Crystal record: NaIn3P2Se2 (P-4m2)

This crystal was built from AgIn3P2Se2 (P-4m2; itself a constructed crystal) by replacing Ag by Na.

Structure relaxed by r2SCAN in our DFT code. Also run on that structure: the hybrid HSE06 (VASP). Relaxed separately: PBEsol (our DFT code) and the machine-learned potential MACE-MPA-0.

Computing times, on virtual CPUs of a shared AMD EPYC server
Method | k-points | One run
r2SCAN (our DFT code) | 7×7×2 | 49 s on 1 CPU
PBEsol (our DFT code) | 7×7×2 | 29 s on 1 CPU
r2SCAN+D3(BJ) (GPAW) | 7×7×2 | not given
OFR2 (VASP) | 7×7×2 | not given
HSE06 (VASP) | 4×4×1 | not given
HSEsol (VASP) | 4×4×1 | not given
MACE-MPA-0 | n/a | under 1 s on 1 CPU
One run is the wall time to compute the 8-atom cell from scratch, at fixed geometry with those k-points, plus any analysis of its bands, orbitals and charges, which differs between methods.

The formation energy's elemental references include orthorhombic P.

The crystal is tetragonal, P-4m2 (No. 115), with a = 4.189 Å, c = 12.827 Å. Its sites are P 2g (0, 1/2, 0.3854); Se 2g (1/2, 0, 0.1497); Na 1a (0, 0, 0); In 1d (0, 0, 1/2), 2f (1/2, 1/2, 0.2712). Na has 4 Se at 2.84 Å.

Property | Method and value
Band gap (eV) | r2SCAN gives 1.17, HSE06 gives 1.61, PBEsol gives 0.69
Formation energy (eV/atom) | r2SCAN gives −0.677, PBEsol gives −0.479, MACE-MPA-0 gives −0.519
Volume per atom (Å³) | r2SCAN gives 28.13, PBEsol gives 27.80, MACE-MPA-0 gives 29.00
Bulk modulus (GPa) | PBEsol gives 44, MACE-MPA-0 gives 38
Harmonic-mean electron mass (m_e) | r2SCAN gives 0.130, PBEsol gives 0.095
Harmonic-mean hole mass (m_e) | r2SCAN gives 0.41, PBEsol gives 0.30
Shear modulus (GPa) | PBEsol gives 11, MACE-MPA-0 gives 7
Debye temperature from elasticity (K) | PBEsol gives 173, MACE-MPA-0 gives 144

In r2SCAN the gap is direct; the valence edge is mainly Se p and P p.

At 0 K, r2SCAN finds no imaginary vibration at the zone centre.